Relaxed point defects in Zr6C5 (C2/m)

Each is one defect in a periodic cell, named by the atoms that it adds and removes. Nearby atoms may have rearranged, and its site needn't be the most stable one. Unless it was free, the lattice is the bulk crystal's, which may come from another functional.

Cd in place of one C atom (C24CdZr30), relaxed in r2SCAN:
55
Lattice="-7.7243 0 5.4513 -6.7404 -5.0006 -5.4518 -13.4807 -20.0025 -10.9036" pbc="T T T"
Zr -19.113 -23.233 -15.161
Cd -21.19 -23.418 -13.63
C -18.322 -21.659 -13.639
Zr -17.414 -19.992 -12.236
Zr -23.268 -23.233 -12.099
Zr -20.092 -21.571 -12.103
C -25.052 -23.285 -10.904
C -22.161 -21.672 -10.884
C -19.239 -19.983 -10.86
C -16.381 -18.315 -10.93
Zr -15.548 -16.571 -9.705
Zr -21.112 -19.983 -9.574
Zr -12.44 -14.998 -9.609
Zr -24.112 -21.689 -9.529
Zr -18.31 -18.279 -9.538
C -20.229 -18.343 -8.169
C -17.318 -16.658 -8.169
C -11.561 -13.327 -8.184
Zr -22.118 -18.255 -6.786
Zr -19.252 -16.689 -6.827
Zr -13.444 -13.287 -6.786
Zr -10.557 -11.763 -6.817
Zr -16.46 -14.998 -6.747
C -21.217 -20.018 -5.491
C -21.203 -16.671 -5.473
C -18.312 -14.975 -5.452
C -9.661 -9.982 -5.496
C -15.418 -13.322 -5.441
C -12.518 -11.726 -5.397
Zr -17.406 -13.257 -4.122
Zr -14.518 -11.768 -4.077
Zr -11.486 -9.99 -4.119
Zr -8.715 -8.286 -4.118
Zr -5.844 -6.725 -4.107
C -16.398 -11.671 -2.732
C -10.599 -8.326 -2.72
C -7.71 -6.682 -2.726
Zr -3.85 -3.278 -1.366
Zr -15.512 -9.981 -1.331
Zr -12.478 -8.256 -1.331
Zr -9.575 -6.725 -1.345
Zr -6.733 -5.184 -1.11
C -2.902 -1.725 -0.055
C -14.466 -8.322 -0.012
C -11.572 -6.681 0
C -8.666 -5.017 0.038
C -5.779 -3.313 0.026
Zr -1.946 -0.184 1.11
Zr -10.518 -5.014 1.318
Zr -7.766 -3.253 1.333
Zr -4.862 -1.762 1.365
C -9.655 -3.341 2.716
C -6.745 -1.67 2.731
Zr -8.625 -1.767 4.077
Zr -5.885 -0.014 4.133
